Relaxed structures from a DFT study of the aqueous equilibrium [Cu(C2O4)(H2O)4] ⇌ [Cu(C2O4)(OH)(H2O)2]⁻ + H2O + H⁺; ligand, in any protonation state: oxalate

They can include metastable forms and fragments. Learned potentials proposed many of the starting structures.

A dissolved species (2 C, 1 Cu, 6 H and 7 O atoms, doublet), relaxed in B3LYP-D4 in a continuum of water:
16
pbc="F F F"
Cu -0.164 0.131 0.383
O -0.113 1.153 -1.284
C 1.08 1.366 -1.717
O 1.363 1.97 -2.75
C 2.21 0.781 -0.808
O 1.785 0.174 0.244
O 3.392 0.92 -1.119
O -0.114 -0.652 2.254
O -0.469 -1.941 -0.526
O -2.123 0.564 0.665
H 0.79 -0.761 2.594
H -0.582 -0.12 2.92
H -1.295 -2.372 -0.256
H -0.524 -1.889 -1.494
H -2.655 -0.155 1.044
H -2.58 0.829 -0.151

A dissolved species (2 C, 1 Cu, 4 H and 6 O atoms, doublet), relaxed in B3LYP-D4 in a continuum of water:
13
pbc="F F F"
Cu -0.401 0.186 0.118
O 1.446 0.756 0.056
C 2.195 -0.022 -0.651
O 3.398 0.133 -0.836
C 1.44 -1.233 -1.286
O 0.18 -1.276 -1.006
O 2.036 -2.047 -1.984
O -0.925 1.771 1.208
O -2.293 -0.437 0.082
H -1.663 1.66 1.833
H -0.197 2.17 1.715
H -2.816 -0.283 0.888
H -2.4 -1.379 -0.135

A dissolved species (2 C, 1 Cu, 6 H and 7 O atoms, doublet), relaxed in B3LYP-D4 in a continuum of water:
16
pbc="F F F"
Cu -0.002 -0.445 -0.114
O 0.095 0.768 -1.643
C -0.974 1.467 -1.808
O -1.139 2.315 -2.682
C -2.112 1.159 -0.78
O -1.816 0.254 0.085
O -3.183 1.762 -0.841
O -0.379 -1.933 1.207
O 1.691 -1.403 -0.686
O 1.038 0.922 1.397
H -1.086 -1.712 1.836
H 2.284 -1.663 0.039
H 0.377 -2.216 1.749
H 0.979 0.595 2.309
H 2.236 -0.877 -1.295
H 1.99 1.006 1.227

A dissolved species (2 C, 1 Cu, 4 H and 6 O atoms, doublet), relaxed in B3LYP-D4 in a continuum of water:
13
pbc="F F F"
Cu 0.034 -0.045 -0.447
O -0.924 1.092 0.79
C -0.675 0.82 2.027
O -1.162 1.403 2.99
C 0.335 -0.354 2.233
O 0.769 -0.876 1.135
O 0.658 -0.712 3.361
O -0.69 0.92 -2.033
O 0.98 -1.319 -1.654
H -1.499 1.433 -1.861
H 1.328 -0.95 -2.485
H -0.872 0.381 -2.822
H 1.719 -1.792 -1.235

A dissolved species (2 C, 1 Cu, 8 H and 8 O atoms, doublet), relaxed in B3LYP-D4 in a continuum of water:
19
pbc="F F F"
Cu 0.086 -0.298 0.085
O -0.824 0.878 -1.209
C -1.111 2.034 -0.73
O -1.681 2.938 -1.344
C -0.675 2.251 0.758
O -0.094 1.241 1.297
O -0.897 3.327 1.315
O -1.991 -1.268 0.772
O 2.257 0.322 -0.731
O 0.994 -1.417 1.535
O 0.259 -1.878 -1.21
H -2.004 -2.238 0.745
H -2.701 -0.999 0.169
H 2.15 1.093 -1.31
H 2.811 0.643 -0.002
H 1.387 -0.875 2.24
H 1.718 -1.973 1.2
H 0.894 -1.695 -1.922
H -0.579 -2.084 -1.658

A dissolved species (2 C, 1 Cu, 8 H and 8 O atoms, doublet), relaxed in B3LYP-D4 in a continuum of water:
19
pbc="F F F"
Cu 0.069 0.163 0.008
O -0.578 -1.358 -1.067
C -1.571 -1.973 -0.534
O -2.146 -2.951 -1.015
C -2.043 -1.383 0.837
O -1.373 -0.364 1.239
O -2.986 -1.897 1.44
O -1.319 1.681 -1.215
O 1.541 0.624 -1.346
O 0.603 1.722 1.214
O 1.699 -1.228 1.085
H -1.319 1.48 -2.164
H -1.029 2.605 -1.162
H 2.433 0.454 -0.999
H 1.54 1.559 -1.612
H 1.556 1.914 1.212
H 0.37 1.571 2.145
H 2.456 -0.753 1.463
H 2.095 -1.866 0.471

A dissolved species with 12 outer waters (2 C, 1 Cu, 32 H and 20 O atoms, doublet), relaxed in B3LYP-D4 in a continuum of water:
55
pbc="F F F"
Cu 0.593 0.466 0.455
O -0.688 -0.986 -0.137
C -1.544 -1.305 0.755
O -2.438 -2.151 0.632
C -1.407 -0.515 2.092
O -0.513 0.399 2.077
O -2.124 -0.778 3.063
O -0.898 2.131 -0.391
O 1.774 0.514 -1.149
O 1.728 1.925 1.349
O 1.93 -1.337 1.318
H -0.504 2.78 -1.023
H -1.122 2.627 0.426
H 2.196 -0.371 -1.298
H 1.358 0.771 -2.016
H 2.669 1.819 1.14
H 1.661 1.863 2.34
H 2.57 -1.024 1.998
H 2.449 -1.672 0.564
O 2.686 -2.018 -1.357
H 3.406 -2.273 -1.953
H 1.847 -2.349 -1.769
O 3.416 -0.36 3.432
H 2.802 0.357 3.714
H 4.242 0.095 3.206
O 0.69 1.231 -3.508
H 1.275 1.119 -4.273
H -0.074 0.602 -3.646
O -0.738 0.603 5.158
H -1.289 0.16 4.474
H -1.312 1.288 5.534
O -1.4 3.034 2.223
H -0.709 3.623 2.562
H -1.07 2.13 2.412
O 1.56 1.626 4.033
H 0.714 1.285 4.425
H 1.852 2.346 4.613
O -1.355 -4.782 -2.385
H -2.141 -4.193 -2.258
H -1.448 -5.14 -3.281
O 0.173 -2.469 -2.251
H -0.27 -3.348 -2.311
H -0.201 -2.04 -1.445
O -2.846 0.724 -1.695
H -2.184 1.266 -1.196
H -3.452 1.369 -2.09
O -3.298 -2.917 -1.872
H -3.079 -2.186 -2.471
H -2.968 -2.62 -0.989
O -1.332 -0.526 -3.643
H -0.854 -1.272 -3.215
H -1.903 -0.138 -2.936
O 0.164 3.674 -2.383
H 0.394 2.86 -2.891
H 1.014 4.083 -2.163

A dissolved species with 12 outer waters (2 C, 1 Cu, 30 H and 19 O atoms, doublet), relaxed in B3LYP-D4 in a continuum of water:
52
pbc="F F F"
Cu 1.064 0.725 -0.012
O 1.015 0.951 -1.992
C 2.113 0.626 -2.564
O 2.261 0.442 -3.776
C 3.32 0.442 -1.591
O 3.008 0.522 -0.345
O 4.447 0.233 -2.034
O 1.381 0.945 1.936
O 0.599 -1.525 -0.291
O -0.857 1.24 0.17
H 1.685 0.113 2.386
H 0.61 1.286 2.477
H 0.21 -1.899 0.533
H -0.068 -1.658 -1.006
H -1.339 0.681 0.834
H -1.316 1.107 -0.694
O -1.137 -1.812 -2.411
H -1.676 -2.612 -2.5
H -0.611 -1.74 -3.25
O -0.667 1.77 3.423
H -1.04 2.598 3.033
H -1.28 1.065 3.123
O 0.332 -1.391 -4.668
H 0.971 -0.679 -4.439
H -0.23 -1.008 -5.358
O -1.706 0.878 -2.423
H -0.753 1.05 -2.581
H -1.754 -0.105 -2.426
O 2.789 -3.071 -0.832
H 1.961 -2.551 -0.675
H 2.541 -3.994 -0.672
O -3.843 2.543 1.055
H -3.654 1.626 1.307
H -3.783 2.554 0.066
O -3.648 2.677 -1.673
H -4.469 2.464 -2.142
H -2.987 2.024 -1.999
O 2.196 -1.394 3.014
H 2.95 -1.565 2.379
H 2.573 -1.411 3.906
O -1.999 -0.275 2.092
H -2.92 -0.574 2.083
H -1.438 -1.084 2.19
O 4.078 -1.618 1.131
H 3.868 -0.761 0.701
H 3.718 -2.27 0.483
O -0.217 -2.322 2.207
H 0.653 -2.086 2.618
H -0.404 -3.237 2.463
O -1.795 3.963 2.19
H -2.191 4.612 2.791
H -2.564 3.505 1.763

A dissolved species (2 C, 1 Cu, 3 H and 6 O atoms, charge -1, doublet), relaxed in B3LYP-D4 in a continuum of water:
12
pbc="F F F"
Cu -0.178 0.169 0.687
O 0.572 -0.15 -3.18
C 0.493 -0.184 -1.952
O -0.336 0.49 -1.239
C 1.454 -1.105 -1.128
O 1.273 -1.063 0.143
O 2.297 -1.793 -1.706
O -1.658 1.549 0.997
O -0.066 -0.123 2.538
H -2.331 1.578 0.296
H -2.142 1.413 1.829
H 0.621 -0.781 2.714

A dissolved species (2 C, 1 Cu, 3 H and 6 O atoms, charge -1, doublet), relaxed in B3LYP-D4 in a continuum of water:
12
pbc="F F F"
Cu -0.622 -0.061 -0.293
O 0.85 -1.129 -1.098
C 1.997 -0.897 -0.573
O 3.058 -1.43 -0.904
C 1.978 0.162 0.579
O 3.02 0.463 1.164
O 0.817 0.652 0.829
O -1.918 -0.817 -1.424
O -1.912 1.199 0.662
H -2.796 -0.456 -1.238
H -1.637 1.412 1.571
H -2.835 0.9 0.725

A dissolved species (2 C, 1 Cu, 5 H and 7 O atoms, charge -1, doublet), relaxed in B3LYP-D4 in a continuum of water:
15
pbc="F F F"
Cu -0.554 0.034 -0.292
O 0.705 0.885 -1.617
C 1.879 0.376 -1.6
O 2.833 0.741 -2.295
C 2.063 -0.81 -0.593
O 1.011 -1.115 0.072
O 3.159 -1.37 -0.494
O -1.709 -1.257 0.864
O -2.034 1.058 -0.885
O 0.004 1.375 1.584
H -2.815 0.85 -0.354
H -0.755 1.944 1.789
H -1.309 -2.141 0.933
H 0.123 0.834 2.381
H -2.601 -1.405 0.506

A dissolved species with 12 outer waters (2 C, 1 Cu, 29 H and 19 O atoms, charge -1, doublet), relaxed in B3LYP-D4 in a continuum of water:
51
pbc="F F F"
Cu -0.426 0.099 0.004
O 0.975 1.076 -1.031
C 1.969 0.344 -1.368
O 2.829 0.649 -2.199
C 2.008 -1.029 -0.625
O 1.064 -1.202 0.21
O 2.9 -1.858 -0.867
O -1.677 -1.394 0.709
O -1.853 1.208 -0.663
O -0.216 0.928 2.131
H -1.746 1.243 -1.635
H -1.061 1.402 2.34
H -1.576 -2.218 0.15
H -0.222 0.119 2.686
H -2.612 -1.086 0.686
O -1.753 3.665 0.183
H -2.464 4.153 -0.257
H -1.799 2.721 -0.192
O 1.223 2.639 -3.717
H 1.851 2.007 -3.309
H 1.023 3.257 -2.985
O -1.099 -3.529 -0.767
H -1.65 -4.32 -0.67
H -0.181 -3.817 -0.518
O 1.278 -3.818 2.69
H 0.646 -3.085 2.886
H 0.936 -4.581 3.181
O 1.455 -4.263 -0.041
H 2.026 -3.527 -0.343
H 1.4 -4.135 0.936
O -2.609 2.228 2.45
H -3.179 1.581 1.983
H -2.388 2.886 1.753
O -0.462 -1.702 3.139
H -1.026 -1.71 2.329
H -1.068 -1.847 3.881
O 0.769 3.83 -1.121
H -0.114 3.946 -0.708
H 0.927 2.865 -1.028
O -1.231 1.268 -3.474
H -1.841 1.674 -4.107
H -0.377 1.745 -3.604
O -3.826 0.286 0.726
H -3.188 0.69 0.053
H -4.701 0.277 0.312
O 5.116 -1.744 -2.537
H 4.313 -1.726 -1.967
H 5.537 -2.593 -2.335
O 2.265 2.118 1.892
H 2.47 2.553 2.732
H 1.369 1.73 2.024

A dissolved species with 12 outer waters (2 C, 1 Cu, 29 H and 19 O atoms, charge -1, doublet), relaxed in B3LYP-D4 in a continuum of water:
51
pbc="F F F"
Cu -0.12 0.345 -0.039
O 0.982 1.558 -1.172
C 2.179 1.157 -1.374
O 2.97 1.651 -2.183
C 2.589 -0.072 -0.51
O 1.611 -0.642 0.09
O 3.774 -0.417 -0.444
O -1.118 -1.219 0.721
O -1.738 1.365 -0.295
O 0.268 1.187 2.19
H -1.492 2.237 -0.651
H -0.667 1.312 2.462
H -0.64 -2.09 0.751
H 0.607 0.393 2.652
H -2.022 -1.395 0.337
O -0.548 3.771 -1.661
H 0.128 3.057 -1.632
H -0.851 3.782 -2.581
O -2.856 0.145 -2.314
H -3.516 0.721 -2.727
H -2.46 0.681 -1.551
O -2.53 1.543 2.181
H -2.278 1.552 1.198
H -2.806 2.447 2.391
O 2.292 2.945 1.501
H 2.66 3.298 2.324
H 1.552 2.365 1.788
O -0.439 -0.247 -3.751
H -1.277 -0.032 -3.29
H 0.021 0.606 -3.896
O 1.701 -1.211 2.776
H 1.685 -1.138 1.795
H 1.151 -1.986 2.97
O 4.187 -2.276 1.586
H 3.536 -1.973 2.248
H 4.107 -1.607 0.865
O 1.085 2.116 -4.298
H 1.518 1.998 -5.156
H 1.814 2.082 -3.642
O -4.715 -0.079 1.754
H -3.954 0.505 1.998
H -4.88 -0.621 2.539
O -3.578 -1.603 -0.267
H -4.06 -1.065 0.406
H -3.494 -1.023 -1.058
O 2.626 -4.123 0.284
H 2.906 -5.019 0.524
H 3.234 -3.517 0.779
O 0.012 -3.654 0.892
H -0.129 -3.998 1.787
H 0.973 -3.812 0.702

A dissolved species with 12 outer waters (2 C, 1 Cu, 27 H and 18 O atoms, charge -1, doublet), relaxed in B3LYP-D4 in a continuum of water:
48
pbc="F F F"
Cu -0.517 0.527 1.033
O -0.039 -0.38 -2.79
C 0.057 -0.031 -1.599
O -0.882 0.485 -0.919
C 1.394 -0.234 -0.815
O 1.373 0.187 0.381
O 2.368 -0.786 -1.358
O -2.562 0.495 1.347
O -0.081 0.33 2.907
H -2.996 -0.121 0.692
H -2.722 0.13 2.256
H 0.582 -0.383 2.956
O 0.748 2.725 3.584
H 0.199 3.031 4.32
H 0.463 1.772 3.415
O 2.985 2.325 -3.923
H 2.576 1.503 -4.289
H 3.144 2.885 -4.697
O 3.71 -2.007 0.77
H 3.321 -1.577 -0.028
H 3.978 -2.889 0.472
O -2.743 -1.082 -3.046
H -3.22 -0.402 -3.547
H -1.806 -0.78 -3.042
O -3.665 -1.179 -0.434
H -3.333 -1.11 -1.364
H -4.628 -1.108 -0.503
O 1.819 -0.008 -4.829
H 1.136 -0.126 -4.132
H 2.477 -0.701 -4.601
O 1.617 -2.077 2.574
H 1.787 -2.791 3.205
H 2.392 -2.077 1.959
O 3.415 -1.969 -3.631
H 3.035 -1.586 -2.809
H 4.366 -1.791 -3.573
O -0.626 -2.189 0.927
H 0.138 -2.229 1.546
H -1.398 -2.39 1.475
O -0.347 2.898 1.029
H 0.006 3.043 1.936
H -1.288 3.175 1.066
O -2.379 -0.436 3.866
H -1.436 -0.156 3.626
H -2.664 0.171 4.565
O -3.136 3.174 1.02
H -3.54 3.536 1.823
H -3.081 2.202 1.175

A dissolved species with 12 outer waters (2 C, 1 Cu, 27 H and 18 O atoms, charge -1, doublet), relaxed in B3LYP-D4 in a continuum of water:
48
pbc="F F F"
Cu -0.242 0.678 0.285
O 1.301 1.209 -3.306
C 1.076 0.975 -2.109
O 0.254 1.619 -1.381
C 1.81 -0.202 -1.391
O 1.407 -0.435 -0.205
O 2.703 -0.829 -1.983
O -1.956 1.861 0.347
O -0.718 -0.277 1.897
H -2.388 1.775 -0.546
H -2.578 1.459 1.007
H -0.634 -1.227 1.73
O -2.964 1.375 -2.103
H -2.364 1.637 -2.848
H -3.845 1.692 -2.352
O -0.844 4.147 1.44
H -1.33 4.375 2.247
H -1.366 3.424 1.022
O 3.998 -0.413 -4.395
H 3.472 -0.488 -3.567
H 3.561 0.293 -4.893
O -1.53 -3.249 0.257
H -0.59 -3.206 0.563
H -2.059 -3.217 1.068
O -3.166 0.514 2.354
H -2.257 0.085 2.261
H -3.8 -0.159 2.065
O 1.132 -2.931 0.918
H 1.395 -2.806 1.862
H 1.25 -2.038 0.518
O 1.182 2.227 1.535
H 0.551 2.965 1.681
H 1.249 1.749 2.386
O -1.403 -0.898 -1.247
H -2.223 -0.425 -1.468
H -1.643 -1.697 -0.727
O -1.252 2.093 -4.142
H -0.327 1.839 -3.921
H -1.447 1.629 -4.971
O 1.962 -2.385 3.513
H 1.484 -2.863 4.207
H 1.704 -1.438 3.631
O 1.147 0.259 3.608
H 0.366 0.043 2.994
H 0.755 0.504 4.459
O 3.341 -3.358 -0.859
H 3.189 -2.477 -1.263
H 2.638 -3.408 -0.18

A dissolved species with 12 outer waters (2 C, 1 Cu, 31 H and 20 O atoms, charge -1, doublet), relaxed in B3LYP-D4 in a continuum of water:
54
pbc="F F F"
Cu -0.124 0.397 0.143
O 1.108 -1.176 0.127
C 2.323 -0.905 -0.159
O 3.265 -1.706 -0.156
C 2.57 0.591 -0.53
O 1.564 1.353 -0.337
O 3.663 0.956 -0.98
O 0.157 0.603 2.481
O -1.249 1.953 -0.097
O -0.232 0.192 -2.815
O -1.692 -0.875 0.358
H -0.533 1.276 2.68
H -0.098 -0.236 2.933
H -0.841 2.489 -0.801
H -0.204 1.17 -2.748
H -1.179 -0.045 -2.887
H -2.513 -0.399 0.096
H -1.574 -1.587 -0.336
O 2.877 3.212 -2.52
H 3.237 2.47 -1.983
H 3.251 3.084 -3.404
O -2.95 -0.696 -2.884
H -3.299 -0.11 -2.17
H -3.501 -0.523 -3.662
O -1.415 -2.662 -1.591
H -1.724 -3.496 -1.172
H -2.132 -2.305 -2.15
O -3.504 0.873 -0.72
H -4.269 1.322 -0.332
H -2.68 1.433 -0.512
O 2.966 -4.158 1.141
H 3.087 -3.32 0.633
H 3.112 -4.865 0.494
O 0.298 -3.431 1.44
H 1.172 -3.884 1.468
H 0.504 -2.635 0.895
O -0.357 -1.859 3.616
H -1.293 -2.013 3.81
H -0.139 -2.491 2.888
O 0.101 2.996 -2.492
H 1.084 3.098 -2.517
H -0.236 3.586 -3.182
O -1.659 -4.839 0.098
H -2.444 -4.855 0.666
H -0.967 -4.374 0.631
O 2.409 2.169 3.007
H 2.253 2.835 2.305
H 1.666 1.537 2.882
O -1.602 2.744 2.389
H -1.461 2.569 1.409
H -1.087 3.54 2.584
O 1.762 3.849 0.784
H 1.684 3.014 0.267
H 0.846 4.137 0.914

A dissolved species with 12 outer waters (2 C, 1 Cu, 31 H and 20 O atoms, charge -1, doublet), relaxed in B3LYP-D4 in a continuum of water:
54
pbc="F F F"
Cu -0.315 0.174 0.283
O 0.778 -1.445 0.626
C 2.045 -1.262 0.623
O 2.891 -2.127 0.878
C 2.499 0.18 0.239
O 1.544 0.983 -0.022
O 3.704 0.459 0.198
O 0.052 0.911 2.639
O -1.331 1.763 -0.144
O -0.445 -0.397 -2.124
O -2.043 -0.872 0.809
H -0.184 1.858 2.536
H -0.706 0.496 3.102
H -1.197 2.434 0.552
H -0.502 0.515 -2.482
H -1.34 -0.787 -2.271
H -2.799 -0.368 0.42
H -2.138 -1.791 0.442
O -3.039 -1.361 -2.335
H -3.405 -0.627 -1.797
H -2.949 -2.104 -1.701
O 0.137 -3.826 -0.686
H 0.337 -2.935 -0.325
H 0.706 -4.4 -0.128
O 2.133 -4.793 1.04
H 1.834 -4.988 1.941
H 2.403 -3.844 1.061
O -3.674 0.783 -0.603
H -2.832 1.322 -0.424
H -4.418 1.275 -0.228
O -2.451 -3.275 -0.355
H -2.988 -3.933 0.111
H -1.541 -3.664 -0.455
O 1.218 5.024 0.602
H 1.415 4.454 -0.189
H 0.853 5.845 0.238
O -0.596 2.386 -2.545
H -0.936 2.243 -1.598
H -1.311 2.829 -3.026
O 2.052 -1.445 -2.591
H 2.049 -1.861 -3.465
H 1.131 -1.118 -2.466
O 1.777 3.319 -1.441
H 1.83 2.494 -0.904
H 0.964 3.168 -1.972
O 5.979 -1.02 0.774
H 6.666 -0.355 0.621
H 5.135 -0.552 0.577
O -0.609 3.551 1.983
H 0.043 4.141 1.522
H -1.186 4.137 2.494
O -2.113 -0.633 3.561
H -2.202 -0.795 2.593
H -2.922 -0.163 3.812
